Relaxed structures: Pnma PdGe(111) on Cmc21 BaMgF4(010)

2 cells of PdGe(111) on 4 of BaMgF4(010), with [01-1] along [10-1]; the film is strained by +4.4% and −3.8% in the plane and +0.0% along its normal. The learned potential PET-MAD placed the film on the substrate, for up to three pairs of terminations. DFT then relaxed up to 6 Å on each side of the interface, with the rest of the substrate held and the rest of the film rigid, and the same atoms of each slab alone.

The interface (24 Ba, 96 F, 40 Ge, 24 Mg and 40 Pd atoms), relaxed in r2SCAN+rVV10:
224
Lattice="4.1085 5.7646 0 -12.3255 5.7646 0 0 0 48" pbc="T T F"
F -6.163 4.315 7.042
F -2.054 4.315 7.042
F 2.054 4.315 7.042
F -6.163 10.079 7.042
F -2.054 1.431 7.418
F -10.271 7.196 7.418
F -6.163 7.196 7.418
F -2.054 7.196 7.418
Ba -4.111 2.891 7.906
Ba -0.003 2.891 7.906
Ba -8.22 8.656 7.906
Ba -4.111 8.656 7.906
Mg -10.271 5.606 8.483
Mg -6.162 5.606 8.483
Mg -2.054 5.606 8.483
Mg 2.055 5.606 8.483
F -8.217 5.572 8.654
F -4.109 5.572 8.654
F 0 5.572 8.654
F -8.217 11.337 8.654
F -6.163 3.886 9.564
F -2.055 3.886 9.564
F 2.054 3.886 9.564
F -6.163 9.651 9.564
F -2.054 0.961 10.116
F -10.271 6.726 10.116
F -6.163 6.726 10.116
F -2.054 6.726 10.116
F -4.108 2.664 10.944
F 0.001 2.664 10.944
F -8.216 8.429 10.944
F -4.108 8.429 10.944
Mg -2.053 2.69 11.087
Mg -10.27 8.455 11.087
Mg -6.161 8.455 11.087
Mg -2.053 8.455 11.087
Ba -8.217 5.752 11.915
Ba -4.109 5.752 11.915
Ba 0 5.752 11.915
Ba -8.217 11.516 11.915
F -6.163 4.199 12.273
F -2.054 4.199 12.273
F 2.054 4.199 12.273
F -6.163 9.963 12.273
F -2.054 1.515 12.642
F -10.271 7.279 12.642
F -6.163 7.279 12.642
F -2.054 7.279 12.642
F -8.217 4.397 14.164
F -4.109 4.397 14.164
F 0 4.397 14.164
F -8.217 10.162 14.164
F 0 1.317 14.532
F -8.217 7.081 14.532
F -4.109 7.081 14.532
F 0 7.081 14.532
Ba -2.054 2.869 14.89
Ba -10.271 8.634 14.89
Ba -6.163 8.634 14.89
Ba -2.054 8.634 14.89
Mg -8.217 5.569 15.717
Mg -4.109 5.569 15.717
Mg 0 5.569 15.717
Mg -8.217 11.334 15.717
F -10.271 5.54 15.841
F -6.163 5.54 15.841
F -2.054 5.54 15.841
F 2.054 5.54 15.841
F -4.109 3.819 16.646
F 0 3.819 16.646
F -8.217 9.584 16.646
F -4.109 9.584 16.646
F 0 0.937 17.281
F -8.217 6.702 17.281
F -4.109 6.702 17.281
F 0 6.702 17.281
F -2.054 2.657 18.087
F -10.271 8.422 18.087
F -6.163 8.422 18.087
F -2.054 8.422 18.087
Mg -4.109 2.687 18.211
Mg 0 2.687 18.211
Mg -8.217 8.452 18.211
Mg -4.109 8.452 18.211
Ba -10.271 5.752 19.037
Ba -6.163 5.752 19.037
Ba -2.054 5.752 19.037
Ba 2.054 5.752 19.037
F -8.217 4.199 19.396
F -4.109 4.199 19.396
F 0 4.199 19.396
F -8.217 9.963 19.396
F 0 1.515 19.764
F -8.217 7.279 19.764
F -4.109 7.279 19.764
F 0 7.279 19.764
F -6.163 4.397 21.286
F -2.054 4.397 21.286
F 2.054 4.397 21.286
F -6.163 10.162 21.286
F -2.054 1.317 21.654
F -10.271 7.081 21.654
F -6.163 7.081 21.654
F -2.054 7.081 21.654
Ba -4.111 2.845 22.044
Ba -0.001 2.879 21.997
Ba -8.22 8.612 22.037
Ba -4.105 8.639 22
Mg -10.312 5.58 22.837
Mg -6.123 5.571 22.844
Mg -2.098 5.573 22.841
Mg 2.098 5.573 22.844
F -4.111 5.467 22.891
F -8.218 11.236 22.891
F -8.216 5.625 22.996
F 0.004 5.625 22.993
F -6.284 3.835 23.813
F -1.936 3.839 23.819
F 1.933 3.827 23.796
F -6.04 9.634 23.832
F -1.921 0.974 24.411
F -10.403 6.748 24.386
F -6.032 6.74 24.398
F -2.188 6.752 24.376
F -4.102 2.597 25.033
F -8.201 8.358 25.014
Mg -2.119 2.694 25.413
Mg -10.191 8.472 25.407
Mg -6.223 8.467 25.384
Mg -1.991 8.461 25.422
F -0.009 2.727 25.494
F -4.128 8.487 25.476
Ba -8.227 5.583 25.837
Ba 0.016 5.612 25.815
F 2.188 4.319 26.437
Ba 0.019 0.201 26.452
F -6.07 4.3 26.475
F -2.146 4.294 26.486
Ba -4.117 5.931 26.459
F -6.255 10.01 26.563
F -2.312 1.481 26.938
F -10.03 7.215 26.865
F -6.402 7.24 26.878
F -1.848 7.183 26.867
Pd -7.709 7.387 28.835
Pd -1.55 4.567 28.853
Pd 0.433 6.755 29.081
Pd -5.836 9.631 29.055
Ge -3.918 8.113 29.467
Ge 2.247 5.138 29.557
Ge -0.302 2.739 29.792
Ge -6.475 5.639 29.925
Ge -9.386 6.051 29.923
Ge -3.204 3.202 29.983
Pd -5.71 3.275 29.974
Pd -11.896 6.146 29.974
Pd -3.998 5.602 30.218
Ge -1.65 6.486 30.307
Pd -10.18 8.431 30.259
Ge -7.835 9.306 30.363
Pd 0.387 4.868 31.232
Pd -5.735 7.771 31.257
Pd -1.894 1.365 31.445
Pd -8.08 4.245 31.422
Ge -1.959 8.539 32.328
Ge -8.124 11.402 32.345
Pd -3.743 3.658 32.495
Pd -9.907 6.514 32.485
Ge 1.666 3.203 32.649
Ge -1.184 3.459 32.664
Ge -4.492 6.087 32.656
Ge -7.349 6.339 32.664
Pd -1.943 5.909 32.81
Pd -8.107 8.771 32.846
Ge 0.37 6.782 33.047
Ge -5.797 9.669 33.06
Pd 2.377 5.3 33.931
Pd -3.782 8.181 33.922
Pd 0.102 1.774 34.159
Pd -6.061 4.657 34.159
Ge -3.995 3.189 34.96
Ge -10.158 6.071 34.96
Pd -1.692 4.066 35.195
Pd -7.854 6.949 35.195
Ge -2.453 6.513 35.317
Ge -8.616 9.396 35.317
Ge 0.872 3.854 35.423
Ge -5.291 6.737 35.423
Pd 0.112 6.303 35.548
Pd -6.051 9.185 35.548
Ge -1.695 1.417 35.782
Ge -7.858 4.299 35.782
Pd -5.828 2.824 36.57
Pd -11.991 5.706 36.57
Pd -3.985 5.06 36.806
Pd -10.147 7.943 36.806
Ge -1.999 3.581 37.687
Ge -8.161 6.464 37.687
Pd 0.307 4.477 37.855
Pd -5.856 7.359 37.855
Ge 2.866 4.28 38.096
Ge -0.479 6.884 38.095
Ge -3.296 7.163 38.096
Ge -6.641 9.766 38.095
Pd -2.017 0.952 38.201
Pd -8.18 3.835 38.201
Ge 0.302 1.892 38.399
Ge -5.861 4.775 38.399
Pd -3.891 3.254 39.188
Pd -10.054 6.136 39.188
Pd -2.051 5.435 39.535
Pd -8.213 8.317 39.535
Ge -0.178 3.912 40.42
Pd 2.204 4.753 40.425
Ge -6.341 6.794 40.42
Pd -3.959 7.636 40.425
Pd -0.158 1.244 40.675
Pd -6.321 4.127 40.675
Ge -2.672 1.368 40.756
Ge -8.835 4.25 40.756
Ge -1.262 7.53 40.837
Ge -7.425 10.412 40.837
Ge -4.081 5.168 41.022
Ge -10.244 8.05 41.022

The strained slab of Pnma PdGe(111) alone (40 Ge and 40 Pd atoms), relaxed in r2SCAN+rVV10:
80
Lattice="4.1085 5.7646 0 -12.3255 5.7646 0 0 0 25.6" pbc="T T F"
Pd -1.567 4.55 6.731
Pd -7.729 7.433 6.732
Pd 0.347 6.729 6.989
Pd -5.815 9.611 6.989
Ge 2.215 5.154 7.294
Ge -3.948 8.036 7.294
Ge -0.318 2.735 7.658
Ge -6.481 5.617 7.658
Ge -3.236 3.175 7.785
Pd -5.751 3.254 7.814
Pd -11.913 6.137 7.814
Ge -9.398 6.058 7.785
Pd -4.038 5.555 8.092
Pd -10.201 8.438 8.092
Ge -1.726 6.481 8.186
Ge -7.889 9.363 8.186
Pd 0.407 4.85 9.105
Pd -5.756 7.732 9.104
Pd -1.908 1.363 9.278
Pd -8.07 4.245 9.278
Ge -1.975 8.527 10.177
Ge -8.138 11.409 10.177
Pd -3.755 3.631 10.336
Pd -9.917 6.514 10.336
Ge 1.658 3.189 10.501
Ge -1.196 3.448 10.504
Ge -4.505 6.071 10.501
Ge -7.359 6.33 10.504
Pd -1.957 5.888 10.671
Pd -8.12 8.77 10.671
Ge 0.358 6.771 10.889
Ge -5.805 9.653 10.889
Pd 2.368 5.289 11.773
Pd -3.795 8.172 11.773
Pd 0.086 1.761 12
Pd -6.076 4.644 12
Ge -4.011 3.176 12.801
Ge -10.173 6.058 12.801
Pd -1.707 4.053 13.036
Pd -7.87 6.936 13.036
Ge -2.468 6.5 13.158
Ge -8.631 9.383 13.158
Ge 0.856 3.841 13.264
Ge -5.306 6.724 13.264
Pd 0.096 6.29 13.389
Pd -6.067 9.172 13.389
Ge -1.711 1.404 13.623
Ge -7.873 4.286 13.623
Pd -5.843 2.811 14.411
Pd -12.006 5.693 14.411
Pd -4 5.047 14.647
Pd -10.163 7.93 14.647
Ge -2.014 3.568 15.529
Ge -8.177 6.451 15.529
Pd 0.291 4.464 15.697
Pd -5.871 7.346 15.697
Ge 2.851 4.267 15.937
Ge -0.494 6.871 15.936
Ge -3.312 7.149 15.937
Ge -6.657 9.753 15.936
Pd 2.076 6.704 16.042
Pd -4.087 9.586 16.042
Ge 0.286 1.879 16.24
Ge -5.876 4.762 16.24
Pd -3.906 3.24 17.029
Pd -10.069 6.123 17.029
Pd -2.066 5.422 17.377
Pd -8.229 8.304 17.377
Ge -0.194 3.899 18.261
Pd 2.188 4.74 18.266
Ge -6.357 6.781 18.261
Pd -3.974 7.623 18.266
Pd -0.173 1.231 18.516
Pd -6.336 4.114 18.516
Ge -2.687 1.355 18.597
Ge -8.85 4.237 18.597
Ge -1.278 7.516 18.678
Ge -7.44 10.399 18.678
Ge -4.096 5.154 18.863
Ge -10.259 8.037 18.863

The interface (24 Ba, 96 F, 40 Ge, 24 Mg and 40 Pd atoms), relaxed in r2SCAN+rVV10:
224
Lattice="4.1085 5.7646 0 -12.3255 5.7646 0 0 0 48" pbc="T T F"
F -6.163 4.315 6.989
F -2.054 4.315 6.989
F 2.054 4.315 6.989
F -6.163 10.079 6.989
F -2.054 1.431 7.364
F -10.271 7.196 7.364
F -6.163 7.196 7.364
F -2.054 7.196 7.364
Ba -4.111 2.891 7.853
Ba -0.003 2.891 7.853
Ba -8.22 8.656 7.853
Ba -4.111 8.656 7.853
Mg -10.271 5.606 8.43
Mg -6.162 5.606 8.43
Mg -2.054 5.606 8.43
Mg 2.055 5.606 8.43
F -8.217 5.572 8.601
F -4.109 5.572 8.601
F 0 5.572 8.601
F -8.217 11.337 8.601
F -6.163 3.886 9.511
F -2.055 3.886 9.511
F 2.054 3.886 9.511
F -6.163 9.651 9.511
F -2.054 0.961 10.062
F -10.271 6.726 10.062
F -6.163 6.726 10.062
F -2.054 6.726 10.062
F -4.108 2.664 10.891
F 0.001 2.664 10.891
F -8.216 8.429 10.891
F -4.108 8.429 10.891
Mg -2.053 2.69 11.034
Mg -10.27 8.455 11.034
Mg -6.161 8.455 11.034
Mg -2.053 8.455 11.034
Ba -8.217 5.752 11.862
Ba -4.109 5.752 11.862
Ba 0 5.752 11.862
Ba -8.217 11.516 11.862
F -6.163 4.199 12.22
F -2.054 4.199 12.22
F 2.054 4.199 12.22
F -6.163 9.963 12.22
F -2.054 1.515 12.588
F -10.271 7.279 12.588
F -6.163 7.279 12.588
F -2.054 7.279 12.588
F -8.217 4.397 14.11
F -4.109 4.397 14.11
F 0 4.397 14.11
F -8.217 10.162 14.11
F 0 1.317 14.479
F -8.217 7.081 14.479
F -4.109 7.081 14.479
F 0 7.081 14.479
Ba -2.054 2.869 14.837
Ba -10.271 8.634 14.837
Ba -6.163 8.634 14.837
Ba -2.054 8.634 14.837
Mg -8.217 5.569 15.663
Mg -4.109 5.569 15.663
Mg 0 5.569 15.663
Mg -8.217 11.334 15.663
F -10.271 5.54 15.787
F -6.163 5.54 15.787
F -2.054 5.54 15.787
F 2.054 5.54 15.787
F -4.109 3.819 16.593
F 0 3.819 16.593
F -8.217 9.584 16.593
F -4.109 9.584 16.593
F 0 0.937 17.228
F -8.217 6.702 17.228
F -4.109 6.702 17.228
F 0 6.702 17.228
F -2.054 2.657 18.034
F -10.271 8.422 18.034
F -6.163 8.422 18.034
F -2.054 8.422 18.034
Mg -4.109 2.687 18.158
Mg 0 2.687 18.158
Mg -8.217 8.452 18.158
Mg -4.109 8.452 18.158
Ba -10.271 5.752 18.984
Ba -6.163 5.752 18.984
Ba -2.054 5.752 18.984
Ba 2.054 5.752 18.984
F -8.217 4.199 19.343
F -4.109 4.199 19.343
F 0 4.199 19.343
F -8.217 9.963 19.343
F 0 1.515 19.711
F -8.217 7.279 19.711
F -4.109 7.279 19.711
F 0 7.279 19.711
F -6.163 4.397 21.233
F -2.054 4.397 21.233
F 2.054 4.397 21.233
F -6.163 10.162 21.233
F -2.054 1.317 21.601
F -10.271 7.081 21.601
F -6.163 7.081 21.601
F -2.054 7.081 21.601
Ba -4.108 2.856 21.985
Ba -0.003 2.875 21.965
Ba -8.219 8.613 21.994
Ba -4.104 8.629 21.963
Mg -10.285 5.571 22.771
Mg -6.123 5.573 22.788
Mg -2.086 5.573 22.795
Mg 2.057 5.572 22.784
F -4.108 5.501 22.853
F -8.208 5.594 22.927
F -0.011 5.581 22.947
F -8.218 11.264 22.92
F -2.009 3.824 23.739
F -6.229 3.848 23.78
F 1.996 3.845 23.753
F -6.083 9.618 23.765
F -2.014 0.985 24.32
F -2.137 6.74 24.348
F -10.322 6.785 24.275
F -6.074 6.756 24.327
F -4.11 2.628 25.122
F -8.212 8.447 25.084
Mg -2.082 2.704 25.347
F -0.012 2.699 25.286
F -4.101 8.449 25.35
Mg -10.26 8.481 25.37
Mg -6.174 8.462 25.378
Mg -2.027 8.47 25.388
Ba -8.227 5.706 25.792
Ba -0.02 5.678 25.913
Ba -12.291 5.755 26.016
Ba -4.11 5.872 26.339
F -2.111 4.269 26.445
F 2.081 4.297 26.443
F -6.168 10.044 26.437
F -6.158 4.289 26.502
F -2.099 1.417 26.823
F -10.196 7.175 26.778
F -6.307 7.203 26.846
F -1.93 7.224 26.859
Pd -7.221 4.441 28.901
Pd -1.141 1.524 28.962
Ge -9.139 5.992 29.305
Ge -2.959 3.21 29.365
Ge 2.416 4.994 29.636
Ge -0.208 5.593 29.648
Ge -3.756 7.986 29.627
Ge -6.401 8.454 29.607
Pd -1.154 8.001 29.712
Pd -7.36 10.828 29.734
Ge 0.979 1.98 29.95
Ge -5.166 4.936 30.03
Pd -2.803 5.694 29.969
Pd -8.965 8.478 29.956
Pd -1.035 3.506 30.984
Pd -7.212 6.376 30.976
Pd 1.191 7.097 31.26
Pd -4.963 9.957 31.251
Ge -4.901 2.785 32.043
Ge -11.049 5.665 32.05
Pd 3.088 4.718 32.231
Pd -3.091 7.61 32.23
Ge 0.551 4.924 32.384
Ge -2.319 5.181 32.385
Ge -5.631 7.801 32.396
Ge -8.477 8.065 32.377
Pd 1.296 2.475 32.543
Pd -4.874 5.364 32.571
Ge -1.011 1.588 32.782
Ge -7.184 4.468 32.791
Pd -3.045 3.1 33.659
Pd -9.205 5.987 33.658
Pd -0.763 6.611 33.872
Pd -6.93 9.496 33.885
Ge 3.352 5.216 34.686
Ge -2.81 8.098 34.686
Pd 1.049 4.339 34.921
Pd -5.114 7.221 34.921
Ge -4.353 4.774 35.043
Ge -10.516 7.656 35.043
Ge -1.515 4.551 35.149
Ge -7.678 7.433 35.149
Pd -0.755 2.102 35.274
Pd -6.917 4.985 35.274
Ge 1.052 6.989 35.508
Ge -5.111 9.871 35.508
Pd -5.118 2.69 36.309
Pd -11.281 5.572 36.309
Pd -2.824 6.198 36.54
Pd -8.987 9.081 36.54
Ge 1.353 4.837 37.389
Ge -4.81 7.719 37.389
Pd -0.957 3.94 37.572
Pd -7.119 6.822 37.572
Ge -0.21 1.515 37.795
Ge -3.516 4.099 37.827
Ge -6.373 4.398 37.795
Ge -9.678 6.981 37.827
Pd -2.754 1.684 37.98
Pd -8.916 4.567 37.98
Ge -0.957 6.528 38.142
Ge -7.12 9.411 38.142
Pd 3.273 5.112 38.855
Pd -2.89 7.995 38.855
Pd 1.385 2.938 39.155
Pd -4.778 5.82 39.155
Ge -0.719 4.5 40.086
Ge -6.882 7.382 40.086
Pd -3.062 3.738 40.281
Pd -9.224 6.621 40.281
Ge 0.476 0.884 40.505
Ge -5.687 3.766 40.505
Pd -0.592 7.143 40.457
Pd -6.755 10.025 40.457
Ge -2.084 1.505 40.695
Ge -8.247 4.388 40.695
Ge -2.919 6.242 40.896
Ge -9.082 9.124 40.896
Pd 1.395 4.995 41.091
Pd -4.768 7.878 41.091

The strained slab of Pnma PdGe(111) alone (40 Ge and 40 Pd atoms), relaxed in r2SCAN+rVV10:
80
Lattice="4.1085 5.7646 0 -12.3255 5.7646 0 0 0 25.6" pbc="T T F"
Pd -1.079 1.403 6.748
Pd -7.241 4.286 6.748
Ge -2.931 3.052 6.983
Ge -9.094 5.933 6.983
Ge 2.44 4.889 7.24
Ge -3.723 7.772 7.239
Ge -0.158 5.526 7.371
Pd -1.153 7.905 7.448
Ge -6.32 8.408 7.371
Pd -7.316 10.787 7.449
Pd -2.742 5.537 7.631
Pd -8.905 8.419 7.631
Ge 1.043 1.928 7.708
Ge -5.12 4.811 7.709
Pd -1.032 3.443 8.697
Pd -7.195 6.325 8.697
Pd 1.165 7.057 9.003
Pd -4.998 9.939 9.003
Ge -4.892 2.754 9.766
Ge -11.055 5.637 9.766
Pd 3.086 4.673 9.92
Pd -3.077 7.556 9.92
Ge 0.554 4.868 10.096
Ge -2.315 5.139 10.076
Ge -5.608 7.75 10.096
Ge -8.477 8.021 10.075
Pd 1.291 2.438 10.282
Pd -4.872 5.321 10.282
Ge -1.018 1.539 10.492
Ge -7.181 4.421 10.492
Pd -3.033 3.068 11.379
Pd -9.196 5.951 11.379
Pd -0.747 6.57 11.576
Pd -6.909 9.453 11.576
Ge 3.37 5.182 12.39
Ge -2.793 8.064 12.39
Pd 1.066 4.304 12.625
Pd -5.096 7.187 12.625
Ge -4.335 4.74 12.747
Ge -10.498 7.622 12.747
Ge -1.497 4.517 12.853
Ge -7.66 7.399 12.853
Pd -0.737 2.068 12.978
Pd -6.899 4.95 12.978
Ge 1.07 6.954 13.212
Ge -5.093 9.837 13.212
Pd -5.1 2.656 14.013
Pd -11.263 5.538 14.013
Pd -2.806 6.164 14.244
Pd -8.969 9.046 14.244
Ge 1.371 4.802 15.093
Ge -4.792 7.685 15.093
Pd -0.939 3.905 15.276
Pd -7.101 6.788 15.276
Ge -0.193 1.481 15.499
Ge -3.498 4.065 15.531
Ge -6.355 4.364 15.499
Ge -9.661 6.947 15.531
Pd -2.736 1.65 15.684
Pd -8.899 4.532 15.684
Ge -0.939 6.494 15.846
Ge -7.102 9.377 15.846
Pd 3.291 5.078 16.559
Pd -2.872 7.961 16.559
Pd 1.403 2.903 16.859
Pd -4.76 5.786 16.859
Ge -0.701 4.465 17.79
Ge -6.864 7.348 17.79
Pd -3.044 3.704 17.985
Pd -9.207 6.587 17.985
Ge 0.493 0.85 18.208
Ge -5.669 3.732 18.208
Pd -0.575 7.109 18.161
Pd -6.737 9.991 18.161
Ge -2.066 1.471 18.399
Ge -8.229 4.353 18.399
Ge -2.901 6.208 18.6
Ge -9.064 9.09 18.6
Pd 1.413 4.961 18.794
Pd -4.75 7.843 18.794

The interface (24 Ba, 96 F, 40 Ge, 24 Mg and 40 Pd atoms), relaxed in r2SCAN+rVV10:
224
Lattice="4.1085 5.7646 0 -12.3255 5.7646 0 0 0 48" pbc="T T F"
F -6.163 4.315 6.876
F -2.054 4.315 6.876
F 2.054 4.315 6.876
F -6.163 10.079 6.876
F -2.054 1.431 7.251
F -10.271 7.196 7.251
F -6.163 7.196 7.251
F -2.054 7.196 7.251
Ba -4.111 2.891 7.74
Ba -0.003 2.891 7.74
Ba -8.22 8.656 7.74
Ba -4.111 8.656 7.74
Mg -10.271 5.606 8.317
Mg -6.162 5.606 8.317
Mg -2.054 5.606 8.317
Mg 2.055 5.606 8.317
F -8.217 5.572 8.488
F -4.109 5.572 8.488
F 0 5.572 8.488
F -8.217 11.337 8.488
F -6.163 3.886 9.398
F -2.055 3.886 9.398
F 2.054 3.886 9.398
F -6.163 9.651 9.398
F -2.054 0.961 9.949
F -10.271 6.726 9.949
F -6.163 6.726 9.949
F -2.054 6.726 9.949
F -4.108 2.664 10.778
F 0.001 2.664 10.778
F -8.216 8.429 10.778
F -4.108 8.429 10.778
Mg -2.053 2.69 10.921
Mg -10.27 8.455 10.921
Mg -6.161 8.455 10.921
Mg -2.053 8.455 10.921
Ba -8.217 5.752 11.748
Ba -4.109 5.752 11.748
Ba 0 5.752 11.748
Ba -8.217 11.516 11.748
F -6.163 4.199 12.107
F -2.054 4.199 12.107
F 2.054 4.199 12.107
F -6.163 9.963 12.107
F -2.054 1.515 12.475
F -10.271 7.279 12.475
F -6.163 7.279 12.475
F -2.054 7.279 12.475
F -8.217 4.397 13.997
F -4.109 4.397 13.997
F 0 4.397 13.997
F -8.217 10.162 13.997
F 0 1.317 14.365
F -8.217 7.081 14.365
F -4.109 7.081 14.365
F 0 7.081 14.365
Ba -2.054 2.869 14.724
Ba -10.271 8.634 14.724
Ba -6.163 8.634 14.724
Ba -2.054 8.634 14.724
Mg -8.217 5.569 15.55
Mg -4.109 5.569 15.55
Mg 0 5.569 15.55
Mg -8.217 11.334 15.55
F -10.271 5.54 15.674
F -6.163 5.54 15.674
F -2.054 5.54 15.674
F 2.054 5.54 15.674
F -4.109 3.819 16.48
F 0 3.819 16.48
F -8.217 9.584 16.48
F -4.109 9.584 16.48
F 0 0.937 17.115
F -8.217 6.702 17.115
F -4.109 6.702 17.115
F 0 6.702 17.115
F -2.054 2.657 17.921
F -10.271 8.422 17.921
F -6.163 8.422 17.921
F -2.054 8.422 17.921
Mg -4.109 2.687 18.045
Mg 0 2.687 18.045
Mg -8.217 8.452 18.045
Mg -4.109 8.452 18.045
Ba -10.271 5.752 18.871
Ba -6.163 5.752 18.871
Ba -2.054 5.752 18.871
Ba 2.054 5.752 18.871
F -8.217 4.199 19.23
F -4.109 4.199 19.23
F 0 4.199 19.23
F -8.217 9.963 19.23
F 0 1.515 19.598
F -8.217 7.279 19.598
F -4.109 7.279 19.598
F 0 7.279 19.598
F -6.163 4.397 21.12
F -2.054 4.397 21.12
F 2.054 4.397 21.12
F -6.163 10.162 21.12
F -2.054 1.317 21.488
F -10.271 7.081 21.488
F -6.163 7.081 21.488
F -2.054 7.081 21.488
Ba -4.103 2.875 21.835
Ba -8.217 8.637 21.844
Ba -0.002 2.854 21.873
Ba -4.111 8.619 21.869
Mg -10.245 5.571 22.671
Mg -6.187 5.571 22.672
Mg -2.027 5.576 22.689
Mg 2.021 5.571 22.673
F -8.214 5.49 22.769
F -0.01 5.501 22.772
F -4.104 5.605 22.849
F -8.217 11.361 22.839
F -6.091 3.817 23.624
F -2.14 3.816 23.61
F 2.133 3.81 23.598
F -6.223 9.595 23.633
F -10.175 6.735 24.222
F 1.947 6.749 24.213
F -6.246 6.75 24.212
F -1.972 6.724 24.299
F 0.004 2.607 24.903
F -4.098 8.394 24.97
Mg -2.007 2.72 25.231
Mg -10.307 8.47 25.218
F -8.218 8.476 25.223
F -4.124 2.725 25.256
Mg -6.132 8.479 25.252
Mg -2.091 8.48 25.25
Ba -8.222 11.449 25.72
Ba -4.127 5.67 25.752
Ba -8.217 5.847 26.077
F 1.97 4.314 26.234
Ba 0.024 5.905 26.162
F -6.221 4.302 26.299
F -1.98 4.341 26.257
F -6.117 10.066 26.323
F -1.917 1.483 26.703
F -10.393 7.235 26.724
F -6.012 7.21 26.705
F -2.212 7.331 26.889
Ge 3.376 5.064 29.121
Ge -2.761 8.014 29.074
Ge -1.413 4.096 29.328
Ge -4.059 4.582 29.254
Ge -10.277 7.503 29.305
Pd 1.086 4.088 29.423
Pd -5.019 6.962 29.376
Ge -7.54 7.131 29.421
Ge -5.082 9.641 29.518
Pd -6.755 4.716 29.648
Ge 1.164 6.761 29.608
Pd -0.529 1.793 29.695
Pd -4.838 2.499 30.523
Pd -11.03 5.376 30.571
Pd -2.571 6.084 30.826
Pd -8.777 8.969 30.939
Ge 1.548 4.718 31.721
Ge -4.606 7.552 31.689
Pd -0.757 3.76 31.914
Pd -6.907 6.62 31.904
Ge 0.033 1.315 32.048
Ge -3.288 3.949 32.005
Ge -6.107 4.189 32.001
Pd -8.64 4.35 32.116
Ge -9.444 6.784 32.051
Pd -2.514 1.504 32.199
Ge -0.721 6.399 32.405
Ge -6.856 9.279 32.416
Pd 3.413 4.997 33.325
Pd -2.744 7.881 33.289
Pd 1.582 2.763 33.515
Pd -4.585 5.638 33.52
Ge -0.464 4.237 34.33
Ge -6.627 7.12 34.33
Pd -2.768 3.36 34.565
Pd -8.93 6.242 34.565
Ge 2.102 6.678 34.686
Ge -4.061 9.56 34.686
Ge -5.331 3.572 34.793
Ge -11.494 6.454 34.793
Pd -0.462 6.888 34.918
Pd -6.625 9.771 34.918
Ge -2.764 6.01 35.151
Ge -8.927 8.892 35.151
Pd 1.337 4.594 35.952
Pd -4.826 7.476 35.952
Pd -0.521 2.34 36.239
Pd -6.684 5.222 36.239
Ge -2.483 3.847 37.055
Ge -8.646 6.73 37.055
Pd -4.784 2.946 37.255
Pd -10.947 5.829 37.255
Ge 0.086 6.273 37.444
Ge -6.077 9.156 37.444
Ge 2.923 5.988 37.454
Ge -3.24 8.87 37.454
Pd -2.477 6.453 37.599
Pd -8.639 9.335 37.599
Ge 1.346 2.706 37.784
Ge -4.817 5.589 37.784
Pd -0.629 4.198 38.643
Pd -6.791 7.08 38.643
Pd -2.411 1.928 38.802
Pd -8.573 4.81 38.802
Ge -4.529 3.48 39.73
Ge -10.692 6.363 39.73
Pd 3.408 5.517 39.859
Pd -2.754 8.4 39.859
Pd 1.666 3.168 40.149
Ge -1.972 5.986 40.127
Pd -4.496 6.05 40.149
Ge -8.135 8.868 40.127
Ge 0.955 5.568 40.244
Ge -5.207 8.451 40.244
Ge -0.629 2.223 40.631
Ge -6.792 5.105 40.631
Pd -2.485 3.799 40.966
Pd -8.648 6.681 40.966
Pd -0.316 7.325 41.265
Pd -6.479 10.207 41.265

The strained slab of Pnma PdGe(111) alone (40 Ge and 40 Pd atoms), relaxed in r2SCAN+rVV10:
80
Lattice="4.1085 5.7646 0 -12.3255 5.7646 0 0 0 25.6" pbc="T T F"
Ge 3.374 5.067 6.691
Ge -2.788 7.95 6.691
Ge -4.058 4.565 6.913
Ge -10.221 7.448 6.913
Pd 1.123 4.032 7.044
Ge -1.381 4.11 6.955
Pd -5.04 6.915 7.044
Ge -7.543 6.993 6.955
Ge 1.132 6.712 7.207
Ge -5.03 9.595 7.207
Pd -0.547 1.762 7.291
Pd -6.71 4.645 7.291
Pd -4.85 2.453 8.167
Pd -11.013 5.335 8.167
Pd -2.593 6.051 8.518
Pd -8.756 8.934 8.518
Ge 1.571 4.67 9.333
Ge -4.591 7.552 9.333
Pd -0.74 3.719 9.525
Pd -6.903 6.602 9.525
Ge 0.051 1.277 9.639
Ge -3.278 3.889 9.642
Ge -6.112 4.16 9.639
Ge -9.44 6.771 9.642
Pd -2.489 1.459 9.817
Pd -8.652 4.341 9.818
Ge -0.698 6.36 10.029
Ge -6.861 9.242 10.029
Pd 3.436 4.966 10.939
Pd -2.727 7.848 10.939
Pd 1.598 2.726 11.14
Pd -4.565 5.608 11.14
Ge -0.439 4.207 11.95
Ge -6.602 7.089 11.95
Pd -2.743 3.329 12.185
Pd -8.906 6.212 12.185
Ge 2.127 6.647 12.307
Ge -4.036 9.529 12.307
Ge -5.306 3.541 12.413
Ge -11.469 6.424 12.413
Pd -0.438 6.857 12.538
Pd -6.601 9.74 12.538
Ge -2.739 5.979 12.772
Ge -8.902 8.861 12.772
Pd 1.361 4.563 13.573
Pd -4.801 7.445 13.573
Pd -0.497 2.309 13.86
Pd -6.66 5.191 13.86
Ge -2.458 3.817 14.676
Ge -8.621 6.699 14.676
Pd -4.76 2.916 14.875
Pd -10.922 5.798 14.875
Ge 2.947 5.957 15.074
Ge 0.11 6.243 15.065
Ge -3.215 8.839 15.074
Ge -6.053 9.125 15.065
Pd -2.452 6.422 15.22
Pd -8.615 9.304 15.22
Ge 1.37 2.676 15.404
Ge -4.792 5.558 15.404
Pd -0.604 4.167 16.263
Pd -6.767 7.05 16.263
Pd -2.386 1.897 16.423
Pd -8.549 4.779 16.423
Ge -4.505 3.449 17.351
Ge -10.668 6.332 17.351
Pd 3.433 5.487 17.479
Pd -2.73 8.369 17.479
Ge -1.948 5.955 17.748
Ge -8.11 8.838 17.748
Pd 1.691 3.137 17.769
Pd -4.472 6.019 17.769
Ge 0.98 5.537 17.864
Ge -5.183 8.42 17.864
Ge -0.605 2.192 18.252
Ge -6.768 5.074 18.252
Pd -2.461 3.768 18.586
Pd -8.623 6.65 18.586
Pd -0.291 7.294 18.885
Pd -6.454 10.176 18.885
